Relaxed structures from a DFT study of Pt on Mo's site at the stacking fault on (110) in MoSi2 (I4/mmm)

They can include metastable forms and reference structures, such as a clean host or a free molecule. Learned potentials proposed many of the starting structures, and made any amorphous part.

A guest at one site (Mo43PtSi88), relaxed in r2SCAN:
132
Lattice="9.035 0 0 4.4965 7.8366 0 -2.2587 0 24.8242" pbc="T T T"
Si 1.122 0.643 1.168
Si 5.641 0.643 1.168
Mo 3.391 1.957 1.176
Mo 7.909 1.957 1.178
Si 5.66 3.271 1.168
Si 10.177 3.271 1.17
Si 3.37 4.562 1.169
Si 7.889 4.562 1.167
Mo 5.639 5.875 1.178
Mo 10.157 5.876 1.179
Si 7.908 7.189 1.169
Si 12.425 7.189 1.17
Si 2.285 1.31 3.421
Si 6.805 1.31 3.428
Si 4.512 2.599 3.419
Si 9.031 2.601 3.429
Mo 2.265 3.914 3.445
Mo 6.783 3.915 3.442
Si 4.532 5.229 3.428
Si 9.052 5.228 3.429
Si 6.762 6.519 3.427
Si 11.28 6.518 3.43
Mo 4.512 7.833 3.445
Mo 9.031 7.833 3.445
Si 1.129 0.635 5.675
Si 5.662 0.634 5.679
Mo 3.406 1.956 5.709
Mo 7.927 1.955 5.711
Si 5.688 3.274 5.663
Si 10.192 3.269 5.688
Si 3.383 4.564 5.684
Si 7.905 4.557 5.685
Mo 5.655 5.872 5.708
Mo 10.175 5.869 5.717
Si 7.924 7.181 5.682
Si 12.444 7.188 5.701
Si 2.285 1.292 7.894
Si 4.568 2.609 7.853
Si 4.548 5.222 7.948
Si 6.78 6.518 7.942
Mo 0.041 0.008 7.991
Si 6.821 1.302 7.958
Si 9.047 2.597 7.968
Mo 2.283 3.9 8.007
Mo 6.789 3.9 7.977
Si 9.062 5.217 7.95
Si 11.298 6.522 7.955
Mo 9.055 7.823 7.964
Pt 3.521 2.005 10.018
Si 5.73 0.609 10.195
Mo 7.912 1.962 10.246
Si 5.707 3.31 10.214
Si 3.41 4.624 10.187
Si 7.921 4.573 10.216
Mo 5.649 5.882 10.202
Mo 10.158 5.878 10.226
Si 3.39 7.193 10.224
Si 7.878 7.158 10.167
Si 1.178 0.642 10.282
Si 1.075 3.283 10.25
Mo 5.581 1.977 12.396
Si 5.615 4.57 12.442
Mo 3.348 5.836 12.422
Mo 7.862 5.913 12.419
Si 10.086 7.208 12.432
Si 7.905 0.618 12.458
Si 3.323 0.685 12.493
Mo 1.069 1.921 12.504
Si 3.338 3.227 12.471
Si 7.841 3.293 12.456
Si 10.155 4.546 12.451
Si 5.594 7.203 12.458
Mo 6.739 0.005 14.655
Si -0.033 1.324 14.707
Si 4.497 1.314 14.707
Si 2.201 2.614 14.718
Si 6.724 2.61 14.692
Mo 4.48 3.918 14.673
Mo 8.987 3.942 14.669
Si 2.231 5.234 14.694
Si 6.746 5.241 14.694
Si 4.453 6.523 14.695
Si 8.969 6.534 14.693
Mo 6.716 7.835 14.696
Mo 1.096 1.964 16.945
Mo 5.62 1.962 16.941
Mo 3.346 5.883 16.941
Mo 7.867 5.881 16.946
Si -1.173 0.647 16.959
Si 3.347 0.648 16.962
Si 3.373 3.28 16.963
Si 7.889 3.281 16.959
Si 1.078 4.569 16.96
Si 5.596 4.567 16.957
Si 5.617 7.194 16.966
Si 10.135 7.196 16.961
Mo 2.242 0.004 19.209
Mo 6.76 0.002 19.209
Si -0.007 1.317 19.219
Si 4.512 1.317 19.218
Si 2.221 2.607 19.218
Si 6.74 2.607 19.217
Mo 4.491 3.921 19.208
Mo 9.009 3.921 19.209
Si 2.242 5.235 19.219
Si 6.761 5.235 19.218
Si 4.469 6.525 19.219
Si 8.987 6.525 19.217
Si -1.153 0.646 21.476
Si 3.365 0.646 21.477
Mo 1.116 1.96 21.473
Mo 5.633 1.96 21.473
Si 3.385 3.274 21.477
Si 7.902 3.274 21.477
Si 1.095 4.565 21.476
Si 5.613 4.565 21.476
Mo 3.364 5.878 21.474
Mo 7.882 5.879 21.473
Si 5.633 7.192 21.478
Si 10.15 7.192 21.477
Mo 2.259 -0.001 23.738
Mo 6.776 -0.001 23.738
Si 0.01 1.313 23.735
Si 4.528 1.313 23.736
Si 2.238 2.604 23.734
Si 6.756 2.604 23.734
Mo 4.507 3.918 23.738
Mo 9.024 3.918 23.738
Si 2.258 5.232 23.736
Si 6.776 5.232 23.736
Si 4.486 6.522 23.735
Si 9.004 6.522 23.735

A guest at one site (Mo43PtSi88), relaxed in r2SCAN:
132
Lattice="9.035 0 0 4.4965 7.8366 0 -2.2587 0 24.8242" pbc="T T T"
Si 1.114 0.645 1.15
Si 12.417 7.191 1.15
Si 5.632 0.646 1.163
Mo 3.385 1.96 1.167
Mo 7.901 1.958 1.165
Si 5.652 3.273 1.165
Si 10.168 3.273 1.163
Si 3.363 4.563 1.163
Si 7.879 4.563 1.165
Mo 5.631 5.878 1.165
Mo 10.147 5.876 1.166
Si 7.9 7.19 1.163
Mo 0 0 3.414
Mo 4.518 0 3.432
Si 2.284 1.322 3.394
Si 6.781 1.32 3.421
Si 4.499 2.605 3.433
Si 9.012 2.612 3.42
Mo 2.248 3.918 3.432
Mo 6.766 3.918 3.43
Si 4.519 5.224 3.42
Si 9.032 5.231 3.433
Si 6.751 6.517 3.421
Si 11.248 6.514 3.394
Si 1.151 0.669 5.564
Si 12.38 7.168 5.564
Si 5.638 0.65 5.698
Mo 3.379 1.954 5.705
Mo 7.893 1.973 5.678
Si 5.657 3.276 5.697
Si 10.162 3.27 5.7
Si 3.37 4.567 5.699
Si 7.875 4.56 5.697
Mo 5.638 5.863 5.678
Mo 10.152 5.882 5.705
Si 7.893 7.186 5.698
Pt 0 -0.001 7.598
Mo 4.518 0 7.987
Si 2.302 1.331 7.967
Si 6.8 1.318 7.985
Si 4.497 2.613 7.975
Si 9.009 2.59 7.992
Mo 2.249 3.918 7.966
Mo 6.766 3.918 8.003
Si 4.524 5.245 7.992
Si 9.035 5.224 7.975
Si 6.732 6.518 7.985
Si 11.231 6.505 7.967
Si 1.078 0.648 10.247
Si 5.688 0.644 10.236
Mo 3.362 1.949 10.225
Si 1.102 3.251 10.234
Si 5.6 3.271 10.243
Si 3.395 4.585 10.234
Si 7.933 4.565 10.243
Mo 10.171 5.888 10.225
Si 3.419 7.188 10.248
Si 7.844 7.192 10.236
Mo 7.92 1.991 10.285
Mo 5.612 5.845 10.286
Si 3.399 0.647 12.449
Mo 5.627 1.955 12.449
Mo 7.904 5.881 12.449
Si 10.132 7.19 12.449
Si 7.918 0.644 12.471
Mo 1.126 1.969 12.464
Si 3.359 3.27 12.451
Si 7.867 3.276 12.459
Si 5.665 4.56 12.459
Si 10.171 4.567 12.451
Mo 3.37 5.868 12.465
Si 5.613 7.193 12.47
Mo 6.774 0.001 14.693
Si 0.012 1.312 14.703
Si 4.527 1.311 14.697
Si 2.236 2.608 14.698
Si 6.751 2.607 14.698
Mo 4.509 3.919 14.69
Mo 9.022 3.918 14.691
Si 2.26 5.229 14.698
Si 6.78 5.23 14.697
Si 4.484 6.525 14.703
Si 9.004 6.526 14.697
Mo 6.757 7.836 14.693
Si -1.147 0.645 16.956
Si 3.372 0.645 16.958
Mo 1.125 1.96 16.954
Mo 5.641 1.959 16.953
Si 3.394 3.274 16.955
Si 7.912 3.275 16.955
Si 1.102 4.563 16.955
Si 5.619 4.562 16.955
Mo 3.371 5.877 16.954
Mo 7.89 5.878 16.953
Si 5.643 7.192 16.956
Si 10.159 7.192 16.957
Mo 2.259 0 19.214
Mo 6.776 0 19.213
Si 0.01 1.314 19.213
Si 4.528 1.315 19.213
Si 2.238 2.605 19.213
Si 6.755 2.605 19.213
Mo 4.507 3.919 19.212
Mo 9.024 3.918 19.213
Si 2.258 5.232 19.213
Si 6.776 5.233 19.213
Si 4.486 6.523 19.213
Si 9.003 6.523 19.213
Si -1.144 0.646 21.47
Si 3.373 0.646 21.471
Mo 1.124 1.96 21.472
Mo 5.641 1.959 21.471
Si 3.393 3.273 21.471
Si 7.91 3.273 21.47
Si 1.104 4.564 21.47
Si 5.621 4.564 21.47
Mo 3.372 5.878 21.472
Mo 7.889 5.877 21.472
Si 5.64 7.191 21.471
Si 10.158 7.191 21.47
Mo 2.259 0 23.731
Mo 6.776 0 23.728
Si 0.011 1.315 23.726
Si 4.527 1.314 23.728
Si 2.24 2.606 23.727
Si 6.756 2.605 23.728
Mo 4.507 3.918 23.731
Mo 9.024 3.918 23.731
Si 2.258 5.232 23.728
Si 6.774 5.231 23.727
Si 4.487 6.523 23.728
Si 9.003 6.522 23.726

A guest at one site (Mo43PtSi88), relaxed in r2SCAN:
132
Lattice="9.035 0 0 4.4965 7.8366 0 -2.2587 0 24.8242" pbc="T T T"
Si 1.107 0.641 1.151
Si 5.637 0.642 1.162
Mo 3.383 1.959 1.174
Mo 7.9 1.959 1.176
Si 5.659 3.277 1.151
Si 10.164 3.276 1.162
Si 3.363 4.57 1.162
Si 7.879 4.563 1.171
Mo 5.631 5.877 1.175
Mo 10.149 5.877 1.181
Si 7.9 7.185 1.162
Si 12.418 7.192 1.171
Mo 0.009 0.005 3.447
Si 2.257 1.307 3.37
Si 6.774 1.309 3.433
Si 4.509 2.611 3.37
Si 9.027 2.609 3.432
Mo 2.241 3.931 3.429
Mo 6.757 3.912 3.447
Si 4.508 5.224 3.434
Si 9.03 5.23 3.425
Si 6.755 6.531 3.434
Si 11.267 6.525 3.425
Mo 9.021 7.823 3.429
Pt 3.383 1.958 5.604
Si 1.061 0.615 5.701
Si 5.644 0.619 5.707
Mo 7.9 1.959 5.708
Si 5.705 3.303 5.701
Si 10.157 3.299 5.707
Si 3.346 4.588 5.709
Si 7.882 4.565 5.703
Mo 5.631 5.877 5.709
Mo 10.148 5.877 5.713
Si 7.916 7.166 5.71
Si 12.415 7.19 5.703
Mo 0.01 0.008 7.968
Si 2.278 1.315 8.006
Si 6.773 1.307 7.974
Si 4.489 2.604 8.005
Si 9.029 2.611 7.973
Mo 2.241 3.939 8.008
Mo 6.757 3.912 7.968
Si 4.507 5.22 7.976
Si 9.024 5.225 7.984
Si 6.756 6.535 7.976
Si 11.273 6.53 7.984
Mo 9.023 7.816 8.008
Si 1.138 0.646 10.234
Si 5.669 0.644 10.23
Mo 3.383 1.959 10.231
Mo 7.901 1.959 10.218
Si 1.097 3.274 10.231
Si 5.628 3.272 10.234
Si 3.394 4.571 10.23
Si 7.903 4.564 10.222
Mo 5.631 5.878 10.218
Mo 10.149 5.877 10.215
Si 3.359 7.191 10.222
Si 7.868 7.184 10.23
Si 3.404 0.646 12.441
Si 7.92 0.648 12.438
Mo 1.123 1.961 12.433
Mo 5.643 1.957 12.433
Si 3.361 3.273 12.441
Si 7.881 3.27 12.438
Si 5.651 4.567 12.441
Si 10.167 4.569 12.441
Mo 3.372 5.878 12.434
Mo 7.89 5.877 12.434
Si 5.611 7.188 12.441
Si 10.13 7.186 12.441
Mo 2.258 0 14.672
Mo 6.776 0 14.674
Si 0.012 1.312 14.688
Si 4.53 1.312 14.688
Si 2.236 2.607 14.687
Si 6.753 2.607 14.687
Mo 4.506 3.918 14.673
Mo 9.024 3.918 14.673
Si 2.26 5.23 14.688
Si 6.778 5.23 14.689
Si 4.484 6.525 14.688
Si 9.001 6.525 14.688
Si -1.147 0.644 16.948
Si 3.371 0.644 16.948
Mo 1.124 1.959 16.94
Mo 5.642 1.96 16.941
Si 3.395 3.274 16.948
Si 7.913 3.275 16.948
Si 1.101 4.562 16.948
Si 5.619 4.562 16.948
Mo 3.372 5.877 16.941
Mo 7.89 5.878 16.94
Si 5.643 7.193 16.948
Si 10.161 7.193 16.948
Mo 2.259 0.001 19.205
Mo 6.776 0 19.206
Si 0.011 1.314 19.208
Si 4.528 1.314 19.208
Si 2.237 2.604 19.207
Si 6.755 2.604 19.208
Mo 4.507 3.919 19.206
Mo 9.025 3.919 19.205
Si 2.259 5.233 19.208
Si 6.777 5.233 19.209
Si 4.486 6.522 19.208
Si 9.003 6.522 19.208
Si -1.145 0.645 21.467
Si 3.373 0.645 21.468
Mo 1.124 1.959 21.467
Mo 5.641 1.959 21.47
Si 3.393 3.273 21.467
Si 7.91 3.273 21.469
Si 1.103 4.564 21.468
Si 5.622 4.564 21.468
Mo 3.372 5.877 21.47
Mo 7.89 5.877 21.471
Si 5.641 7.191 21.469
Si 10.158 7.191 21.468
Mo 2.258 0 23.733
Mo 6.776 0 23.736
Si 0.012 1.315 23.721
Si 4.527 1.313 23.73
Si 2.237 2.603 23.721
Si 6.756 2.605 23.73
Mo 4.507 3.918 23.736
Mo 9.025 3.918 23.734
Si 2.257 5.232 23.73
Si 6.776 5.232 23.731
Si 4.487 6.522 23.73
Si 9.003 6.522 23.731

A guest at one site (Mo43PtSi88), relaxed in r2SCAN:
132
Lattice="9.035 0 0 4.4965 7.8366 0 -2.2587 0 24.8242" pbc="T T T"
Si 1.064 0.616 1.175
Si 5.652 0.618 1.173
Pt 3.383 1.96 1.191
Mo 7.901 1.959 1.176
Si 5.701 3.302 1.175
Si 10.149 3.3 1.173
Si 3.349 4.595 1.173
Si 7.883 4.565 1.174
Mo 5.632 5.877 1.176
Mo 10.149 5.877 1.176
Si 7.913 7.16 1.173
Si 12.414 7.189 1.174
Mo 0.011 0.006 3.434
Si 6.773 1.31 3.446
Si 9.028 2.608 3.446
Mo 6.754 3.912 3.435
Si 4.507 5.223 3.446
Si 6.755 6.532 3.446
Si 2.264 1.311 3.494
Si 4.501 2.606 3.494
Mo 2.24 3.932 3.457
Si 9.028 5.228 3.453
Si 11.269 6.526 3.453
Mo 9.022 7.823 3.457
Si 1.106 0.641 5.722
Si 5.635 0.641 5.715
Mo 3.383 1.959 5.709
Mo 7.9 1.959 5.708
Si 5.66 3.278 5.722
Si 10.166 3.277 5.715
Si 3.361 4.568 5.715
Si 7.876 4.561 5.706
Mo 5.631 5.877 5.708
Mo 10.148 5.877 5.701
Si 7.902 7.187 5.715
Si 12.421 7.194 5.706
Mo 0.001 0 7.975
Mo 4.518 0 7.978
Si 2.273 1.313 7.978
Si 6.788 1.311 7.971
Si 4.494 2.606 7.978
Si 9.013 2.608 7.971
Mo 2.249 3.918 7.978
Mo 6.766 3.918 7.975
Si 4.519 5.23 7.971
Si 9.038 5.23 7.97
Si 6.744 6.525 7.971
Si 11.26 6.525 7.97
Si 1.143 0.647 10.221
Si 5.661 0.647 10.22
Mo 3.383 1.959 10.222
Mo 7.901 1.959 10.218
Si 1.105 3.271 10.22
Si 5.624 3.271 10.221
Si 3.391 4.566 10.22
Si 7.91 4.566 10.22
Mo 5.632 5.878 10.219
Mo 10.149 5.877 10.219
Si 3.353 7.189 10.22
Si 7.871 7.189 10.22
Si 3.402 0.647 12.434
Si 7.92 0.648 12.433
Mo 1.124 1.959 12.43
Mo 5.642 1.959 12.431
Si 3.363 3.271 12.434
Si 7.881 3.271 12.434
Si 5.651 4.566 12.434
Si 10.168 4.566 12.433
Mo 3.372 5.877 12.43
Mo 7.89 5.878 12.43
Si 5.612 7.189 12.434
Si 10.129 7.189 12.433
Mo 2.258 0 14.67
Mo 6.776 0 14.671
Si 0.012 1.312 14.68
Si 4.53 1.312 14.681
Si 2.236 2.607 14.681
Si 6.753 2.607 14.681
Mo 4.507 3.918 14.671
Mo 9.024 3.918 14.67
Si 2.26 5.23 14.681
Si 6.779 5.231 14.682
Si 4.484 6.525 14.681
Si 9.001 6.525 14.682
Si -1.147 0.644 16.94
Si 3.37 0.644 16.941
Mo 1.124 1.959 16.936
Mo 5.642 1.959 16.938
Si 3.395 3.275 16.94
Si 7.913 3.275 16.941
Si 1.101 4.562 16.941
Si 5.619 4.563 16.941
Mo 3.372 5.878 16.939
Mo 7.89 5.878 16.94
Si 5.644 7.193 16.942
Si 10.16 7.193 16.941
Mo 2.259 0 19.203
Mo 6.777 0 19.206
Si 0.013 1.316 19.196
Si 4.528 1.313 19.202
Si 2.235 2.603 19.196
Si 6.755 2.605 19.202
Mo 4.507 3.918 19.206
Mo 9.025 3.919 19.203
Si 2.258 5.233 19.202
Si 6.777 5.233 19.204
Si 4.487 6.522 19.203
Si 9.002 6.522 19.204
Si -1.15 0.642 21.452
Si 3.378 0.643 21.458
Mo 1.124 1.959 21.469
Mo 5.642 1.959 21.47
Si 3.398 3.276 21.452
Si 7.905 3.275 21.458
Si 1.104 4.569 21.458
Si 5.619 4.562 21.468
Mo 3.372 5.877 21.47
Mo 7.89 5.877 21.477
Si 5.641 7.185 21.458
Si 10.161 7.193 21.468
Mo 6.787 0.006 23.742
Si 0.006 1.312 23.684
Si 4.513 1.309 23.727
Si 2.242 2.606 23.683
Si 6.77 2.609 23.727
Mo 4.495 3.911 23.742
Mo 9.015 3.934 23.718
Si 2.247 5.222 23.727
Si 6.768 5.227 23.719
Si 4.498 6.532 23.727
Si 9.012 6.527 23.719
Mo 6.764 7.821 23.718

A guest at one site (Mo43PtSi88), relaxed in r2SCAN:
132
Lattice="9.035 0 0 4.4965 7.8366 0 -2.2587 0 24.8242" pbc="T T T"
Si 1.129 0.65 1.183
Si 5.636 0.647 1.229
Mo 3.375 1.973 1.192
Mo 7.889 1.953 1.17
Si 5.64 3.263 1.183
Si 10.161 3.268 1.191
Si 3.37 4.568 1.19
Si 7.891 4.573 1.183
Mo 5.643 5.884 1.17
Mo 10.157 5.863 1.193
Si 7.896 7.189 1.229
Si 12.403 7.186 1.183
Mo 0 0 3.442
Mo 4.517 0 3.443
Si 9.011 2.602 3.443
Mo 2.248 3.918 3.435
Mo 6.765 3.918 3.442
Si 4.52 5.234 3.443
Si 2.264 1.317 3.452
Si 6.793 1.317 3.458
Si 4.496 2.61 3.452
Si 9.035 5.226 3.452
Si 6.739 6.519 3.458
Si 11.267 6.519 3.452
Si 1.112 0.645 5.708
Si 5.627 0.643 5.714
Mo 3.383 1.959 5.71
Mo 7.9 1.959 5.707
Si 5.653 3.274 5.708
Si 10.172 3.275 5.706
Si 3.359 4.562 5.706
Si 7.879 4.562 5.708
Mo 5.631 5.877 5.707
Mo 10.149 5.877 5.71
Si 7.904 7.194 5.715
Si 12.419 7.192 5.708
Mo 0.001 0 7.977
Mo 4.518 0 7.98
Si 2.271 1.312 7.969
Si 6.79 1.312 7.97
Si 4.494 2.607 7.969
Si 9.013 2.607 7.969
Mo 2.249 3.918 7.976
Mo 6.766 3.918 7.977
Si 4.519 5.23 7.969
Si 9.037 5.23 7.969
Si 6.742 6.525 7.97
Si 11.26 6.525 7.969
Si 1.144 0.648 10.217
Si 5.661 0.647 10.217
Mo 3.383 1.959 10.219
Mo 7.901 1.959 10.217
Si 1.106 3.271 10.216
Si 5.622 3.271 10.217
Si 3.391 4.565 10.216
Si 7.91 4.565 10.217
Mo 5.631 5.877 10.218
Mo 10.149 5.877 10.219
Si 3.353 7.189 10.217
Si 7.871 7.189 10.217
Si 3.402 0.647 12.43
Si 7.92 0.648 12.43
Mo 1.124 1.959 12.428
Mo 5.642 1.959 12.43
Si 3.363 3.271 12.43
Si 7.882 3.271 12.431
Si 5.651 4.566 12.43
Si 10.167 4.565 12.431
Mo 3.372 5.877 12.43
Mo 7.89 5.877 12.428
Si 5.612 7.189 12.43
Si 10.129 7.189 12.431
Mo 2.258 0 14.667
Mo 6.776 0 14.67
Si 0.012 1.312 14.678
Si 4.53 1.312 14.677
Si 2.235 2.607 14.678
Si 6.753 2.607 14.678
Mo 4.506 3.918 14.67
Mo 9.024 3.918 14.671
Si 2.26 5.23 14.678
Si 6.778 5.23 14.678
Si 4.483 6.525 14.677
Si 9.001 6.525 14.678
Si -1.147 0.645 16.939
Si 3.369 0.643 16.933
Mo 1.124 1.959 16.937
Mo 5.642 1.959 16.94
Si 3.394 3.275 16.939
Si 7.913 3.275 16.941
Si 1.1 4.562 16.941
Si 5.62 4.562 16.939
Mo 3.373 5.878 16.94
Mo 7.89 5.878 16.937
Si 5.645 7.194 16.933
Si 10.16 7.192 16.939
Mo 2.259 0 19.204
Mo 6.776 0 19.205
Si 0.006 1.317 19.195
Si 4.534 1.318 19.189
Si 2.238 2.61 19.195
Si 6.753 2.603 19.204
Mo 4.507 3.918 19.205
Mo 9.025 3.919 19.212
Si 2.261 5.234 19.204
Si 6.776 5.227 19.195
Si 4.48 6.519 19.189
Si 9.008 6.52 19.195
Si 3.377 0.648 21.418
Si 5.637 7.189 21.419
Si -1.13 0.65 21.464
Mo 1.115 1.974 21.454
Mo 5.63 1.953 21.477
Si 3.381 3.263 21.464
Si 7.903 3.269 21.457
Si 1.111 4.568 21.457
Si 5.632 4.574 21.464
Mo 3.383 5.884 21.477
Mo 7.898 5.863 21.455
Si 10.144 7.187 21.464
Pt 2.259 0 23.736
Mo 6.776 0 23.736
Si -0.01 1.341 23.736
Si 4.578 1.343 23.736
Si 2.225 2.635 23.735
Si 6.759 2.606 23.736
Mo 4.507 3.918 23.736
Mo 9.024 3.918 23.736
Si 2.255 5.23 23.736
Si 6.789 5.201 23.736
Si 4.436 6.494 23.735
Si 9.024 6.496 23.736
